Relaxed structures from a DFT study of perovskite SrHfO3 with 1 Sc for Hf and 1 Nb for Hf in 8 formula units; lowest arrangement found, stress-free

They can include metastable forms, forms that only their symmetry keeps from distorting, and reference structures, such as a clean host or a free molecule. Many lattices were held, and may come from another functional. Learned potentials proposed many of the starting structures, and made any amorphous part.

A crystal, started in the perovskite structure (Hf6NbScSr8O24), loosely relaxed in PBEsol with the lattice free:
{"group": "P-1", "cell": {"a": 8.106, "b": 8.122, "c": 8.122, "alpha": 90.33, "beta": 90.07, "gamma": 90.0}, "sites": [["Hf", "1a", 0, 0, 0], ["Hf", "1c", 0, 0.5, 0], ["Hf", "1d", 0.5, 0, 0], ["Hf", "1e", 0.5, 0.5, 0], ["Hf", "1f", 0.5, 0, 0.5], ["Hf", "1g", 0, 0.5, 0.5], ["Nb", "1h", 0.5, 0.5, 0.5], ["O", "2i", 0.0338, 0.2533, 0.4655], ["O", "2i", 0.0351, 0.5353, 0.2504], ["O", "2i", 0.0374, 0.0344, 0.7522], ["O", "2i", 0.0406, 0.7491, 0.965], ["O", "2i", 0.2509, 0.0304, 0.0451], ["O", "2i", 0.251, 0.4506, 0.9756], ["O", "2i", 0.2532, 0.9611, 0.4707], ["O", "2i", 0.2582, 0.525, 0.5388], ["O", "2i", 0.4569, 0.7489, 0.9683], ["O", "2i", 0.4608, 0.0322, 0.7497], ["O", "2i", 0.4653, 0.5304, 0.2578], ["O", "2i", 0.4674, 0.2581, 0.4701], ["Sc", "1b", 0, 0, 0.5], ["Sr", "2i", 0.2435, 0.7746, 0.7346], ["Sr", "2i", 0.2436, 0.2554, 0.7321], ["Sr", "2i", 0.2445, 0.262, 0.243], ["Sr", "2i", 0.2447, 0.7667, 0.2357]]}

A crystal, started in the perovskite structure (Hf6NbScSr8O24), relaxed in PBEsol with the lattice free:
{"group": "P-1", "cell": {"a": 8.108, "b": 8.118, "c": 8.121, "alpha": 89.64, "beta": 89.97, "gamma": 89.99}, "sites": [["Hf", "1b", 0, 0, 0.5], ["Hf", "1c", 0, 0.5, 0], ["Hf", "1e", 0.5, 0.5, 0], ["Hf", "1f", 0.5, 0, 0.5], ["Hf", "1g", 0, 0.5, 0.5], ["Hf", "1h", 0.5, 0.5, 0.5], ["Nb", "1d", 0.5, 0, 0], ["O", "2i", 0.0331, 0.0335, 0.2508], ["O", "2i", 0.0351, 0.749, 0.0337], ["O", "2i", 0.0408, 0.5338, 0.7495], ["O", "2i", 0.041, 0.2504, 0.5336], ["O", "2i", 0.2502, 0.5301, 0.4509], ["O", "2i", 0.2515, 0.9526, 0.524], ["O", "2i", 0.2515, 0.4582, 0.0316], ["O", "2i", 0.2616, 0.0252, 0.9637], ["O", "2i", 0.4568, 0.2489, 0.5309], ["O", "2i", 0.4574, 0.532, 0.751], ["O", "2i", 0.4665, 0.7563, 0.0305], ["O", "2i", 0.4671, 0.0302, 0.2437], ["Sc", "1a", 0, 0, 0], ["Sr", "2i", 0.2432, 0.7696, 0.2566], ["Sr", "2i", 0.2435, 0.7641, 0.7698], ["Sr", "2i", 0.2453, 0.2586, 0.2661], ["Sr", "2i", 0.2459, 0.265, 0.7639]]}

A crystal, started in the perovskite structure (Hf6NbScSr8O24), relaxed in r2SCAN+rVV10 with the lattice free:
{"group": "P-1", "cell": {"a": 8.12, "b": 8.127, "c": 8.13, "alpha": 89.8, "beta": 89.97, "gamma": 89.98}, "sites": [["Hf", "1b", 0, 0, 0.5], ["Hf", "1c", 0, 0.5, 0], ["Hf", "1e", 0.5, 0.5, 0], ["Hf", "1f", 0.5, 0, 0.5], ["Hf", "1g", 0, 0.5, 0.5], ["Hf", "1h", 0.5, 0.5, 0.5], ["Nb", "1d", 0.5, 0, 0], ["O", "2i", 0.0311, 0.0319, 0.2511], ["O", "2i", 0.0328, 0.7488, 0.0323], ["O", "2i", 0.0389, 0.5322, 0.7495], ["O", "2i", 0.039, 0.2504, 0.532], ["O", "2i", 0.2502, 0.5298, 0.4539], ["O", "2i", 0.2515, 0.9554, 0.5233], ["O", "2i", 0.2516, 0.4614, 0.0313], ["O", "2i", 0.2616, 0.0247, 0.9662], ["O", "2i", 0.4588, 0.2489, 0.5299], ["O", "2i", 0.4593, 0.5309, 0.751], ["O", "2i", 0.4682, 0.7562, 0.0296], ["O", "2i", 0.469, 0.0294, 0.2439], ["Sc", "1a", 0, 0, 0], ["Sr", "2i", 0.2432, 0.7674, 0.2557], ["Sr", "2i", 0.2435, 0.7627, 0.7674], ["Sr", "2i", 0.2452, 0.2576, 0.2639], ["Sr", "2i", 0.2456, 0.2629, 0.7627]]}

A crystal, started in the perovskite structure (Hf6NbScSr8O24), relaxed in LDA with the lattice free:
{"group": "P-1", "cell": {"a": 8.036, "b": 8.048, "c": 8.053, "alpha": 89.6, "beta": 89.96, "gamma": 89.98}, "sites": [["Hf", "1b", 0, 0, 0.5], ["Hf", "1c", 0, 0.5, 0], ["Hf", "1e", 0.5, 0.5, 0], ["Hf", "1f", 0.5, 0, 0.5], ["Hf", "1g", 0, 0.5, 0.5], ["Hf", "1h", 0.5, 0.5, 0.5], ["Nb", "1d", 0.5, 0, 0], ["O", "2i", 0.0341, 0.0347, 0.2505], ["O", "2i", 0.0362, 0.7493, 0.0348], ["O", "2i", 0.0424, 0.5349, 0.7495], ["O", "2i", 0.0426, 0.2503, 0.5348], ["O", "2i", 0.2502, 0.5307, 0.4486], ["O", "2i", 0.2514, 0.9505, 0.5244], ["O", "2i", 0.2514, 0.4565, 0.0324], ["O", "2i", 0.2609, 0.0258, 0.9626], ["O", "2i", 0.455, 0.2489, 0.5328], ["O", "2i", 0.4557, 0.534, 0.7509], ["O", "2i", 0.4654, 0.7562, 0.0323], ["O", "2i", 0.4661, 0.032, 0.2438], ["Sc", "1a", 0, 0, 0], ["Sr", "2i", 0.2433, 0.7711, 0.2572], ["Sr", "2i", 0.2433, 0.7652, 0.7713], ["Sr", "2i", 0.2455, 0.2593, 0.2675], ["Sr", "2i", 0.2457, 0.2663, 0.7652]]}
